Relaxed structures: R-3m RbTbS2(0001) on R3m Sb2TeSe2(0001)

2 cells of RbTbS2(0001) on 2 of Sb2TeSe2(0001), with [11-20] along [1-210]; the film is strained by +1.3% and +1.3% in the plane and −0.8% along its normal. The learned potential PET-MAD placed the film on the substrate, for up to three pairs of terminations. DFT then relaxed up to 6 Å on each side of the interface, with the rest of the substrate held and the rest of the film rigid, and the same atoms of each slab alone.

The interface (6 Rb, 12 S, 12 Sb, 12 Se, 6 Tb and 6 Te atoms), relaxed in r2SCAN+rVV10:
54
Lattice="4.1135 0 0 0 7.1247 0 0 0 67.2" pbc="T T F"
Se 0.005 2.375 7.654
Se 2.062 5.937 7.654
Sb 0.002 -0.001 9.149
Sb 2.059 3.562 9.149
Se 2.062 1.19 10.98
Se 0.006 4.752 10.98
Sb 0 2.375 12.829
Sb 2.057 5.937 12.829
Te 0 0 14.598
Te 2.057 3.562 14.598
Se 2.057 1.188 17.587
Se 0 4.75 17.587
Sb 0 2.375 19.093
Sb 2.057 5.937 19.093
Se 0 0 20.9
Se 2.057 3.562 20.9
Sb 2.057 1.188 22.748
Sb 0 4.75 22.748
Te 0 2.375 24.517
Te 2.057 5.937 24.517
Se 0 0 27.506
Se 2.057 3.562 27.506
Sb 2.057 1.188 29.012
Sb 0 4.75 29.012
Se 4.112 2.376 30.865
Se 2.055 5.945 30.866
Sb 4.111 7.116 32.627
Sb 2.055 3.556 32.714
Te 2.054 1.172 34.437
Te 4.112 4.777 34.47
Rb 4.09 2.332 37.515
S 2.031 1.147 39.582
S 4.087 4.68 39.606
Tb 2.03 3.527 41.049
Tb 4.087 7.047 41
S 4.087 2.305 42.502
S 2.03 5.899 42.496
Rb 2.03 1.134 44.798
Rb 4.087 4.697 44.798
S 2.03 3.508 47.116
S 4.086 7.07 47.116
Tb 4.087 2.322 48.575
Tb 2.03 5.885 48.575
S 2.03 1.134 50.034
S 4.087 4.697 50.034
Rb 2.03 3.509 52.351
Rb 4.087 7.072 52.351
S 4.084 2.34 54.648
S 2.028 5.865 54.65
Tb 2.026 1.109 56.081
Tb 4.083 4.716 56.131
S 4.087 7.084 57.53
S 2.029 3.494 57.562
Rb 4.086 2.29 59.586

The strained slab of R-3m RbTbS2(0001) alone (6 Rb, 12 S and 6 Tb atoms), relaxed in r2SCAN+rVV10:
24
Lattice="4.1135 0 0 0 7.1247 0 0 0 35.84" pbc="T T F"
Rb 4.085 2.353 6.934
S 2.028 1.15 8.902
S 4.085 4.691 8.933
Tb 4.085 7.048 10.35
Tb 2.027 3.537 10.4
S 4.085 2.307 11.833
S 2.028 5.907 11.83
Rb 2.029 1.138 14.143
Rb 4.086 4.701 14.143
S 2.028 3.512 16.461
S 4.085 7.074 16.461
Tb 4.086 2.326 17.92
Tb 2.029 5.888 17.92
S 2.029 1.138 19.379
S 4.086 4.7 19.379
Rb 2.029 3.513 21.695
Rb 4.086 7.076 21.695
S 4.083 2.344 23.993
S 2.026 5.869 23.994
Tb 2.025 1.113 25.425
Tb 4.082 4.72 25.476
S 2.027 3.498 26.907
S 4.085 7.088 26.875
Rb 4.085 2.294 28.93
